Relaxed structures from a DFT study of N on O's site in amorphous In-Ga-Zn oxide (In:Ga:Zn = 5:1:3)

They can include metastable forms and reference structures, such as a clean host or a free molecule. Learned potentials proposed many of the starting structures, and made any amorphous part.

A periodic cell (Ga8In40NO95Zn24, charge +1), relaxed in r2SCAN:
168
Lattice="12.9704 0 0 0 12.9704 0 0 0 12.9704" pbc="T T T"
O 10.815 7.081 0.008
O 5.795 4.306 0.053
O 10.383 2.752 0.196
O 0.357 4.527 0.174
In 11.217 4.974 0.448
Zn 12.228 11.201 0.413
O 10.564 10.067 0.476
Zn 4.131 4.375 0.941
O 11.062 12.777 0.937
O 7.541 1.545 1.046
O 3.004 6.027 0.98
In 1.132 2.728 1.104
In 7.516 4.384 1.105
In 4.157 7.795 1.128
O 2.316 0.727 1.164
Zn 4.364 0.775 1.177
O 5.92 8.983 1.255
In 2.885 11.143 1.276
O 4.823 11.854 1.539
O 2.665 9.124 1.552
Zn 9.343 2.096 1.659
Zn 7.533 7.884 1.651
O 0.736 11.242 1.752
In 6.616 10.797 2.018
In 0.629 9.01 2.084
Ga 10.209 9.807 2.192
O 7.441 6.125 2.331
O 10.651 5.404 2.397
O 12.882 1.788 2.646
O 8.441 9.382 2.626
O 8.141 3.409 2.766
O 0.698 7.02 2.829
In 11.433 0.214 2.855
O 1.741 3.823 2.94
O 4.442 4.428 2.861
In 1.409 0.135 3.034
O 4.937 1.424 2.963
Zn 6.992 1.686 2.993
O 11.575 8.845 3.005
In 2.469 5.855 3.075
O 7.027 12.56 3.133
O 4.413 7.118 3.158
O 9.724 1.225 3.363
Zn 5.821 5.701 3.433
O 10.406 11.254 3.37
O 2.971 11.796 3.471
In 11.729 6.688 3.639
In 3.531 2.776 3.757
In 9.011 5.094 3.87
In 4.927 12.424 3.891
O 5.617 10.368 4.053
In 8.752 12.384 4.179
O 0.886 9.662 4.318
O 12.793 12.44 4.278
O 2.03 1.512 4.523
In 0.347 2.916 4.466
O 9.78 7.035 4.716
In 4.876 8.471 4.661
In 8.674 8.876 4.704
In 11.956 10.455 4.737
O 11.775 4.466 4.901
O 6.978 5.038 4.887
O 6.894 7.932 4.966
Zn 2.318 10.883 5.007
O 2.277 6.253 5.141
O 7.544 1.71 5.152
N 10.328 4.129 5.29
In 9.928 2.027 5.505
In 1.404 8.069 5.529
O 8.111 10.788 5.479
O 4.366 3.1 5.638
O 12.49 7.063 5.67
O 3.326 9.379 5.715
O 10.059 12.884 5.687
O 10.39 9.494 5.886
O 12.11 1.944 6.042
In 6.395 3.302 5.975
Zn 6.242 10.76 5.987
O 5.275 12.568 5.997
O 1.411 3.73 6.158
In 0.148 0.188 6.319
In 6.756 6.52 6.486
O 4.741 7.185 6.471
Zn 10.731 7.59 6.456
O 2.015 12.134 6.485
Zn 6.952 0.498 6.689
In 0.02 5.222 6.663
O 12.38 11.204 6.719
Zn 3.238 6.041 6.797
Ga 2.983 3.08 6.851
In 9.732 11.264 6.936
Zn 3.746 12.732 7.369
O 1.551 8.818 7.509
O 6.748 4.701 7.581
O 9.615 1.913 7.742
O 5.805 9.978 7.706
O 6.69 2.095 7.822
In 3.796 9.153 7.838
O 2.909 1.582 7.867
O 7.95 12.237 7.857
O 3.545 4.507 7.963
O 1.368 6.192 8.039
In 1.066 10.825 7.96
O 7.834 7.397 8.072
Zn 8.237 3.238 8.243
O 11.905 4.43 8.24
In 11.594 2.388 8.319
O 10.891 7.547 8.319
O 0.136 0.871 8.487
O 3.013 10.972 8.728
O 10.567 11.935 8.655
Zn 5.193 4.654 8.851
Zn 6.502 8.489 8.91
O 4.935 12.805 8.987
Ga 1.656 1.624 9.215
O 4.701 7.796 9.178
In 0.678 7.888 9.196
In 6.58 11.362 9.249
Zn 2.075 4.9 9.323
In 9.203 0.37 9.4
O 9.17 4.416 9.38
Zn 7.867 5.898 9.38
Zn 9.449 8.477 9.383
Zn 5.876 1.449 9.459
In 10.994 5.801 9.577
O 0.252 10.062 9.733
O 1.199 3.282 9.857
O 7.796 9.639 10.087
In 11.559 11.191 10.249
O 7.281 0.179 10.33
O 10.621 1.804 10.3
O 4.861 2.936 10.34
O 6.237 5.381 10.267
O 9.259 6.848 10.454
O 2.271 8.447 10.479
In 3.718 11.909 10.504
O 12.46 7.062 10.643
O 2.567 0.875 10.703
Ga 3.736 7.371 10.693
O 5.316 10.651 10.806
O 2.921 5.709 10.858
O 10.597 9.375 10.87
O 7.56 2.658 11.304
In 9.489 3.436 11.263
Zn 12.961 3.485 11.34
Ga 6.209 3.888 11.302
O 11.326 4.519 11.271
O 9.855 12.276 11.268
Zn 1.43 9.837 11.493
Ga 3.707 2.136 11.571
O 12.663 12.184 11.7
Ga 11.771 8.251 11.92
In 9.085 10.447 12.027
O 4.798 7.819 12.111
In 6.256 9.344 12.061
O 2.474 11.38 12.133
Zn 1.35 0.154 12.242
In 11.248 0.886 12.184
O 4.9 0.896 12.303
Ga 9.119 6.902 12.252
In 7.039 0.505 12.358
O 0.215 1.818 12.374
Zn 1.945 5.373 12.446
O 8.875 5.11 12.697
O 8.086 8.338 12.735
O 2.933 3.234 12.84
O 0.118 9.184 12.829
O 7.346 11.241 12.952

A periodic cell (Ga8In40NO95Zn24, charge +1), relaxed in HSE06:
168
Lattice="12.9704 0 0 0 12.9704 0 0 0 12.9704" pbc="T T T"
O 5.813 4.304 0.06
O 10.389 2.746 0.182
O 0.356 4.521 0.175
In 11.22 4.974 0.44
Zn 12.234 11.207 0.418
O 10.557 10.093 0.494
Zn 4.145 4.381 0.947
O 11.108 12.801 0.943
O 3.025 6.041 0.991
O 7.565 1.417 1.075
In 1.134 2.729 1.107
In 7.526 4.463 1.099
In 4.165 7.817 1.13
O 2.307 0.732 1.186
Zn 4.354 0.764 1.193
O 5.925 8.996 1.24
In 2.868 11.143 1.284
O 2.661 9.127 1.534
Zn 9.326 2.083 1.633
Zn 7.544 7.917 1.649
O 4.797 11.843 1.558
O 0.743 11.222 1.761
In 6.593 10.803 2.011
In 0.635 9.007 2.083
Ga 10.223 9.817 2.206
O 7.441 6.157 2.333
O 10.677 5.41 2.392
O 8.46 9.396 2.64
O 12.899 1.799 2.656
O 8.143 3.421 2.706
O 0.697 7.021 2.812
In 11.447 0.236 2.856
O 1.754 3.83 2.937
O 4.443 4.432 2.87
O 4.929 1.414 2.983
Zn 6.993 1.668 2.987
O 11.591 8.853 3
In 1.424 0.151 3.051
In 2.471 5.864 3.069
O 4.427 7.137 3.151
O 7.016 12.519 3.162
O 9.725 1.21 3.355
Zn 5.827 5.709 3.437
O 10.432 11.265 3.375
O 2.963 11.802 3.491
In 11.732 6.71 3.625
In 3.538 2.784 3.758
In 9.04 5.068 3.859
In 4.921 12.41 3.897
O 5.589 10.349 4.063
In 8.764 12.365 4.153
O 12.803 12.455 4.269
O 0.879 9.646 4.352
O 2.033 1.535 4.528
In 0.35 2.929 4.463
O 9.792 7.035 4.695
In 4.886 8.447 4.688
In 8.69 8.875 4.702
In 11.971 10.479 4.743
O 11.762 4.437 4.923
O 7.008 5.029 4.87
O 6.917 7.954 4.998
Zn 2.332 10.855 5.018
O 7.536 1.73 5.139
O 2.301 6.292 5.118
N 10.336 4.084 5.243
In 9.943 2.014 5.493
O 8.121 10.784 5.473
O 4.364 3.119 5.636
In 1.392 8.06 5.562
O 12.495 7.035 5.662
O 3.337 9.349 5.75
O 10.02 12.89 5.683
O 10.404 9.512 5.874
O 12.124 1.928 6.029
In 6.395 3.303 5.956
Zn 6.247 10.759 5.98
O 5.277 12.57 5.99
O 1.413 3.76 6.141
In 0.189 0.204 6.31
O 4.79 7.117 6.427
Zn 10.746 7.601 6.442
In 6.791 6.499 6.468
O 2.02 12.12 6.496
Zn 6.958 0.506 6.68
In 12.968 5.207 6.677
O 12.384 11.247 6.713
Ga 2.974 3.093 6.841
Zn 3.266 6.023 6.76
In 9.714 11.275 6.921
Zn 3.748 12.757 7.36
O 1.528 8.835 7.519
O 6.767 4.68 7.552
O 9.624 1.891 7.741
O 5.779 9.999 7.71
O 6.686 2.097 7.813
O 2.892 1.598 7.854
In 3.767 9.212 7.865
O 7.936 12.231 7.863
O 3.546 4.508 7.959
O 1.339 6.197 8.035
In 1.033 10.831 7.966
O 7.796 7.373 8.083
Zn 8.255 3.231 8.217
O 11.884 4.41 8.239
In 11.585 2.374 8.312
O 10.827 7.514 8.305
O 0.141 0.899 8.48
O 10.522 11.87 8.67
Zn 5.218 4.611 8.824
O 2.964 10.981 8.762
Zn 6.468 8.489 8.876
O 4.919 12.795 8.991
Ga 1.659 1.643 9.219
O 4.65 7.827 9.158
In 0.702 7.887 9.209
Zn 2.085 4.916 9.319
In 6.571 11.362 9.255
In 9.207 0.346 9.404
Zn 5.875 1.435 9.442
O 9.166 4.395 9.392
Zn 7.867 5.881 9.386
Zn 9.42 8.46 9.396
In 10.982 5.795 9.57
O 0.224 10.063 9.727
O 1.212 3.295 9.866
O 7.75 9.624 10.094
O 7.287 0.182 10.33
O 10.612 1.784 10.3
O 6.236 5.344 10.256
In 11.536 11.172 10.264
O 4.875 2.917 10.354
O 9.256 6.829 10.459
O 2.258 8.469 10.494
In 3.708 11.909 10.507
O 12.441 7.077 10.61
O 2.573 0.885 10.702
Ga 3.724 7.397 10.695
O 5.311 10.675 10.817
O 2.89 5.749 10.863
O 10.572 9.37 10.889
In 9.499 3.427 11.265
Zn 12.963 3.483 11.345
Ga 6.218 3.871 11.311
O 11.325 4.521 11.266
O 9.854 12.264 11.277
O 7.577 2.657 11.363
Zn 1.408 9.862 11.495
Ga 3.715 2.131 11.584
O 12.653 12.18 11.689
Ga 11.773 8.247 11.907
In 6.265 9.354 12.045
O 4.792 7.848 12.107
In 9.086 10.45 12.055
O 2.471 11.396 12.14
Zn 1.343 0.159 12.233
In 11.253 0.883 12.18
In 7.034 0.508 12.348
O 4.908 0.908 12.328
Ga 9.135 6.91 12.25
O 0.215 1.817 12.383
Zn 1.951 5.389 12.471
O 8.899 5.121 12.702
O 8.092 8.335 12.731
O 0.106 9.181 12.826
O 2.945 3.229 12.854
O 7.338 11.223 12.948
O 10.83 7.077 12.968

A periodic cell (Ga8In40NO95Zn24, net moment 1 μB), relaxed in r2SCAN:
168
Lattice="12.9704 0 0 0 12.9704 0 0 0 12.9704" pbc="T T T"
O 10.8 7.046 0.019
O 5.802 4.243 0.082
O 10.388 2.784 0.231
O 0.322 4.527 0.184
Zn 12.205 11.207 0.432
In 11.152 4.938 0.507
O 10.561 10.067 0.503
Zn 4.112 4.376 0.918
O 2.99 6.029 0.961
O 11.03 12.793 0.959
O 2.331 0.689 1.119
O 7.574 1.529 1.09
In 1.165 2.724 1.08
In 7.519 4.403 1.145
In 4.126 7.808 1.111
Zn 4.377 0.75 1.15
O 5.914 8.966 1.236
In 2.865 11.158 1.258
O 2.638 9.139 1.514
O 4.816 11.831 1.509
Zn 7.542 7.88 1.621
Zn 9.355 2.129 1.71
O 0.719 11.247 1.743
In 6.602 10.777 2
In 0.606 9.009 2.092
Ga 10.215 9.773 2.218
O 7.381 6.148 2.327
O 10.523 5.36 2.477
O 12.919 1.781 2.617
O 8.449 9.336 2.642
O 8.146 3.431 2.809
O 4.449 4.438 2.83
O 0.697 7.019 2.792
In 11.453 0.221 2.868
O 4.933 1.402 2.926
O 1.835 3.797 2.863
In 1.425 0.162 3.019
Zn 6.981 1.668 3.017
O 11.561 8.806 3.042
In 2.434 5.849 3.074
O 7.038 12.513 3.095
O 4.328 7.156 3.156
O 9.767 1.255 3.426
Zn 5.745 5.76 3.396
O 10.412 11.251 3.361
O 2.974 11.809 3.448
In 11.787 6.549 3.705
In 3.602 2.787 3.777
In 4.933 12.425 3.886
In 8.897 5.083 4.011
O 5.602 10.373 4.029
In 8.742 12.363 4.168
O 0.892 9.69 4.292
O 12.812 12.431 4.267
In 0.437 2.982 4.428
O 2.076 1.528 4.488
In 4.827 8.511 4.643
O 12.282 4.697 4.695
In 8.669 8.81 4.713
In 11.946 10.433 4.74
O 9.754 6.924 4.822
O 6.803 5.137 4.872
O 7.372 1.588 5.05
O 6.839 7.981 5.002
Zn 2.284 10.947 4.998
O 2.236 6.248 5.169
In 1.429 8.12 5.531
O 8.099 10.755 5.453
In 9.976 1.908 5.571
O 4.448 3.08 5.662
O 12.502 7.215 5.716
O 3.304 9.45 5.702
O 10.084 12.796 5.678
N 9.076 3.799 5.824
O 12.096 1.996 5.922
O 10.365 9.471 5.87
In 6.509 3.346 5.975
Zn 6.243 10.739 5.986
O 5.236 12.519 6.003
O 1.483 3.65 6.239
In 0.097 0.209 6.288
In 0.135 5.262 6.548
In 6.651 6.568 6.511
O 4.645 7.28 6.495
Zn 10.759 7.613 6.501
O 1.985 12.182 6.481
Zn 6.887 0.504 6.675
O 12.376 11.204 6.713
Zn 3.207 6.052 6.844
Ga 3.077 3.071 6.881
In 9.675 11.209 6.94
Zn 3.752 12.711 7.395
O 1.583 8.847 7.527
O 6.63 4.794 7.606
O 5.814 9.979 7.72
O 9.832 1.778 7.824
O 6.892 2.137 7.785
Zn 8.585 3.38 7.814
In 3.808 9.156 7.83
O 7.934 12.244 7.823
O 2.992 1.578 7.915
O 3.536 4.519 8.015
O 1.371 6.209 8.044
In 1.076 10.859 7.953
O 11.849 4.506 8.083
O 7.825 7.412 8.067
O 0.166 0.857 8.439
In 11.726 2.466 8.417
O 10.909 7.606 8.365
O 3.044 11.028 8.702
O 10.487 11.777 8.698
Zn 5.18 4.68 8.919
Zn 6.505 8.492 8.936
O 5 12.854 9.001
Ga 1.68 1.617 9.19
O 4.702 7.794 9.192
In 0.658 7.907 9.183
O 9.203 4.393 9.312
Zn 2.014 4.873 9.316
Zn 7.858 5.838 9.303
In 6.61 11.38 9.251
In 9.265 0.374 9.384
Zn 6.018 1.502 9.39
Zn 9.431 8.478 9.405
In 10.998 5.808 9.545
O 1.022 3.259 9.746
O 0.272 10.081 9.728
O 7.803 9.641 10.102
O 7.351 0.187 10.33
O 4.926 2.932 10.33
O 6.271 5.395 10.328
In 11.565 11.16 10.284
O 10.693 1.819 10.357
O 9.241 6.815 10.43
O 2.26 8.445 10.475
In 3.759 11.946 10.499
O 12.478 7.045 10.646
O 2.576 0.904 10.698
Ga 3.713 7.356 10.686
O 2.868 5.697 10.849
O 5.325 10.646 10.785
O 10.602 9.347 10.909
In 9.494 3.441 11.224
Ga 6.256 3.885 11.326
O 11.307 4.54 11.261
O 9.884 12.279 11.289
O 7.591 2.639 11.372
Zn 12.925 3.487 11.364
Zn 1.435 9.835 11.501
Ga 3.767 2.13 11.551
O 12.669 12.179 11.724
Ga 11.776 8.21 11.936
In 6.255 9.335 12.044
In 9.094 10.448 12.041
O 4.779 7.816 12.1
O 2.489 11.382 12.1
Zn 1.364 0.153 12.231
In 11.257 0.894 12.215
Ga 9.111 6.881 12.225
O 4.934 0.872 12.281
In 7.088 0.539 12.358
O 0.229 1.82 12.366
Zn 1.889 5.412 12.451
O 8.852 5.097 12.693
O 8.089 8.327 12.716
O 2.945 3.222 12.795
O 0.115 9.167 12.828
O 7.348 11.231 12.942

A periodic cell (Ga8In40NO95Zn24, net moment 1 μB), relaxed in HSE06:
168
Lattice="12.9704 0 0 0 12.9704 0 0 0 12.9704" pbc="T T T"
O 10.814 7.036 0.004
O 5.821 4.249 0.09
O 10.396 2.787 0.22
O 0.323 4.523 0.185
Zn 12.206 11.212 0.436
In 11.153 4.933 0.503
O 10.55 10.091 0.521
Zn 4.123 4.381 0.921
O 3.011 6.043 0.974
O 11.071 12.817 0.964
O 2.318 0.683 1.128
O 7.602 1.431 1.109
In 1.169 2.724 1.077
In 7.526 4.469 1.143
In 4.131 7.829 1.118
Zn 4.362 0.736 1.163
O 5.917 8.98 1.23
In 2.846 11.154 1.264
O 2.63 9.139 1.505
O 4.79 11.817 1.519
Zn 7.551 7.911 1.623
Zn 9.345 2.124 1.692
O 0.723 11.224 1.747
In 6.577 10.788 1.992
In 0.605 9.004 2.096
Ga 10.229 9.777 2.232
O 7.377 6.177 2.327
O 10.545 5.356 2.476
O 12.938 1.789 2.616
O 8.469 9.343 2.66
O 8.151 3.447 2.764
O 4.453 4.44 2.836
O 0.699 7.019 2.791
In 11.466 0.245 2.87
O 4.923 1.388 2.939
O 1.849 3.806 2.853
In 1.436 0.177 3.029
Zn 6.978 1.652 3.008
O 11.576 8.812 3.04
In 2.439 5.857 3.071
O 7.029 12.479 3.12
O 4.34 7.172 3.154
O 9.771 1.246 3.422
Zn 5.75 5.764 3.401
O 10.432 11.263 3.362
O 2.967 11.819 3.459
In 11.801 6.538 3.707
In 3.611 2.793 3.772
In 4.927 12.414 3.893
In 8.912 5.071 4.005
O 5.58 10.362 4.033
In 8.755 12.344 4.142
O 0.878 9.678 4.32
O 12.821 12.44 4.256
In 0.451 2.994 4.416
O 2.084 1.55 4.478
O 12.301 4.699 4.7
In 4.831 8.499 4.657
In 8.673 8.805 4.715
In 11.951 10.453 4.742
O 9.755 6.923 4.799
O 6.827 5.138 4.867
O 7.343 1.612 5.034
O 6.846 7.999 5.035
Zn 2.285 10.931 4.998
O 2.261 6.278 5.148
O 8.105 10.751 5.446
In 1.416 8.11 5.543
In 9.998 1.899 5.561
O 4.441 3.099 5.654
O 12.506 7.19 5.725
O 3.303 9.431 5.709
O 10.04 12.802 5.677
N 9.096 3.777 5.8
O 12.106 1.974 5.862
O 10.369 9.488 5.859
In 6.5 3.346 5.955
Zn 6.248 10.739 5.979
O 5.234 12.518 5.995
O 1.488 3.668 6.227
In 0.12 0.222 6.281
In 6.654 6.557 6.507
O 4.661 7.267 6.493
Zn 10.764 7.625 6.486
O 1.98 12.176 6.486
In 0.123 5.244 6.564
Zn 6.891 0.508 6.658
O 12.38 11.237 6.706
Zn 3.212 6.048 6.83
Ga 3.073 3.078 6.873
In 9.656 11.218 6.929
Zn 3.75 12.718 7.389
O 1.577 8.844 7.529
O 6.638 4.774 7.576
O 5.8 9.994 7.722
O 9.836 1.759 7.826
O 6.879 2.135 7.773
Zn 8.574 3.357 7.812
In 3.805 9.174 7.819
O 7.919 12.236 7.829
O 2.982 1.588 7.905
In 1.062 10.847 7.94
O 3.545 4.517 8.009
O 1.366 6.208 8.039
O 11.859 4.482 8.104
O 7.779 7.389 8.081
O 10.829 7.569 8.348
O 0.166 0.912 8.423
In 11.695 2.461 8.451
O 3.021 11.018 8.7
O 10.452 11.732 8.703
Zn 5.205 4.633 8.899
Zn 6.479 8.499 8.925
O 4.985 12.839 9.009
Ga 1.686 1.639 9.192
O 4.664 7.829 9.194
In 0.703 7.903 9.198
O 9.206 4.372 9.312
Zn 2.042 4.887 9.321
Zn 7.861 5.821 9.308
In 6.6 11.382 9.257
In 9.264 0.35 9.384
Zn 6.01 1.484 9.377
Zn 9.402 8.462 9.421
In 10.988 5.806 9.536
O 0.255 10.084 9.709
O 1.069 3.274 9.783
O 7.771 9.636 10.112
O 7.358 0.192 10.331
O 4.938 2.913 10.343
O 6.273 5.359 10.318
In 11.55 11.142 10.284
O 10.68 1.805 10.363
O 9.237 6.796 10.438
O 2.248 8.461 10.506
In 3.74 11.919 10.483
O 12.461 7.064 10.605
O 2.585 0.9 10.691
Ga 3.709 7.384 10.7
O 5.327 10.669 10.8
O 2.85 5.737 10.864
O 10.585 9.346 10.924
In 9.502 3.441 11.229
Ga 6.26 3.87 11.338
O 11.306 4.541 11.251
O 9.889 12.268 11.288
O 7.609 2.646 11.414
Zn 12.931 3.491 11.371
Zn 1.406 9.855 11.51
Ga 3.77 2.118 11.56
O 12.66 12.17 11.709
Ga 11.777 8.204 11.921
In 6.264 9.348 12.041
O 4.779 7.846 12.107
In 9.098 10.455 12.062
O 2.489 11.389 12.101
Zn 1.359 0.153 12.221
In 11.265 0.889 12.211
Ga 9.123 6.886 12.226
In 7.084 0.552 12.349
O 4.951 0.896 12.31
O 0.227 1.818 12.371
Zn 1.893 5.436 12.479
O 8.87 5.106 12.701
O 8.092 8.322 12.714
O 2.959 3.209 12.81
O 0.099 9.157 12.827
O 7.347 11.214 12.942

A periodic cell (Ga8In40NO95Zn24, charge -1), relaxed in r2SCAN:
168
Lattice="12.9704 0 0 0 12.9704 0 0 0 12.9704" pbc="T T T"
O 10.762 7.053 0.028
O 5.779 4.202 0.08
O 10.385 2.783 0.239
O 0.306 4.506 0.212
Zn 12.187 11.187 0.416
In 11.137 4.941 0.525
O 10.514 10.054 0.478
Zn 4.09 4.357 0.911
O 2.96 6.008 0.961
O 11.04 12.768 0.966
O 2.32 0.668 1.111
O 7.582 1.516 1.081
In 1.161 2.705 1.108
In 7.489 4.39 1.149
In 4.094 7.786 1.113
Zn 4.369 0.718 1.158
O 5.88 8.935 1.225
In 2.829 11.134 1.251
O 2.601 9.113 1.511
O 4.78 11.789 1.476
Zn 7.518 7.857 1.613
Zn 9.343 2.148 1.724
O 0.697 11.232 1.738
In 6.585 10.745 1.971
In 0.572 9.006 2.101
Ga 10.171 9.804 2.205
O 7.339 6.137 2.32
O 10.496 5.348 2.489
O 12.933 1.752 2.644
O 8.418 9.312 2.628
O 8.087 3.417 2.82
O 4.46 4.419 2.804
O 0.655 7.007 2.784
In 11.439 0.196 2.883
O 4.936 1.37 2.926
O 1.856 3.774 2.877
In 1.437 0.161 3.035
Zn 6.968 1.635 3.013
O 11.52 8.825 3.03
O 7.019 12.46 3.024
In 2.391 5.829 3.068
O 4.293 7.132 3.157
O 9.798 1.286 3.413
Zn 5.72 5.73 3.422
O 10.348 11.261 3.372
O 2.958 11.776 3.441
In 11.755 6.53 3.716
In 3.68 2.795 3.83
In 4.93 12.383 3.866
O 5.575 10.336 3.993
In 8.865 5.065 4.052
In 8.671 12.472 4.222
O 0.853 9.67 4.289
O 12.816 12.394 4.259
O 2.144 1.521 4.483
In 0.487 2.945 4.463
In 4.777 8.5 4.63
O 12.33 4.675 4.673
In 8.65 8.843 4.707
In 11.893 10.409 4.72
O 9.73 6.95 4.818
O 6.777 5.219 4.912
O 7.468 1.315 5.008
Zn 2.24 10.944 4.997
O 6.801 8.116 5.122
O 2.212 6.245 5.161
O 8.085 10.8 5.445
In 1.392 8.107 5.533
In 9.929 1.926 5.579
O 4.58 3.142 5.68
O 12.469 7.19 5.713
O 3.259 9.443 5.693
O 10.17 12.804 5.669
N 9.001 3.79 5.77
O 12.114 1.995 5.941
O 10.324 9.47 5.897
Zn 6.232 10.663 5.966
O 5.153 12.416 5.985
In 6.817 3.372 6.106
In 12.946 0.144 6.292
O 1.543 3.651 6.261
In 0.098 5.219 6.548
In 6.621 6.617 6.536
O 4.589 7.287 6.501
Zn 10.731 7.613 6.505
O 1.92 12.172 6.479
Zn 6.763 0.443 6.652
O 12.337 11.129 6.708
Zn 3.2 5.99 6.799
Ga 3.178 3.064 6.864
In 9.664 11.242 6.939
Zn 3.711 12.672 7.376
O 1.552 8.812 7.527
Zn 9.476 3.955 7.579
O 6.635 2.031 7.706
O 6.636 4.899 7.684
O 5.789 9.964 7.731
O 9.886 1.888 7.835
In 3.786 9.122 7.816
O 7.923 12.244 7.829
O 3.025 1.575 7.906
In 1.047 10.837 7.945
O 3.515 4.527 8.042
O 11.664 4.462 8.013
O 1.248 6.161 8.076
O 7.846 7.468 8.095
O 10.95 7.604 8.374
O 0.206 0.752 8.459
In 11.824 2.392 8.476
O 3.008 10.984 8.689
O 10.517 11.924 8.654
Zn 5.168 4.71 8.933
Zn 6.478 8.499 8.958
O 4.937 12.8 9.011
Ga 1.707 1.58 9.164
O 4.68 7.771 9.199
In 0.574 7.904 9.166
In 9.203 0.472 9.325
Zn 5.904 1.492 9.347
Zn 1.968 4.838 9.306
Zn 7.813 5.811 9.274
In 6.59 11.386 9.252
O 9.253 4.475 9.357
Zn 9.389 8.463 9.376
In 11.007 5.846 9.614
O 0.908 3.205 9.671
O 0.216 10.082 9.716
O 7.784 9.663 10.112
In 11.518 11.205 10.248
O 7.306 0.217 10.305
O 4.899 2.929 10.346
O 10.708 1.829 10.376
O 6.255 5.4 10.373
O 9.215 6.839 10.44
O 2.205 8.426 10.451
In 3.717 11.893 10.488
O 2.564 0.902 10.701
O 12.454 7.068 10.695
Ga 3.659 7.342 10.676
O 2.812 5.675 10.838
O 5.291 10.605 10.768
O 10.572 9.373 10.874
In 9.502 3.444 11.229
Ga 6.251 3.865 11.323
O 11.322 4.542 11.287
O 9.833 12.304 11.268
O 7.609 2.647 11.389
Zn 12.912 3.451 11.39
Zn 1.381 9.819 11.476
Ga 3.759 2.114 11.572
O 12.638 12.177 11.71
Ga 11.712 8.248 11.954
In 6.217 9.313 12.041
In 9.054 10.458 12
O 4.718 7.806 12.094
O 2.445 11.36 12.085
Zn 1.339 0.141 12.228
In 11.226 0.878 12.227
Ga 9.073 6.873 12.23
In 7.09 0.55 12.34
O 4.934 0.876 12.299
O 0.215 1.804 12.389
Zn 1.861 5.389 12.454
O 8.842 5.088 12.705
O 8.045 8.312 12.71
O 2.91 3.217 12.786
O 0.074 9.184 12.83
O 7.31 11.213 12.91
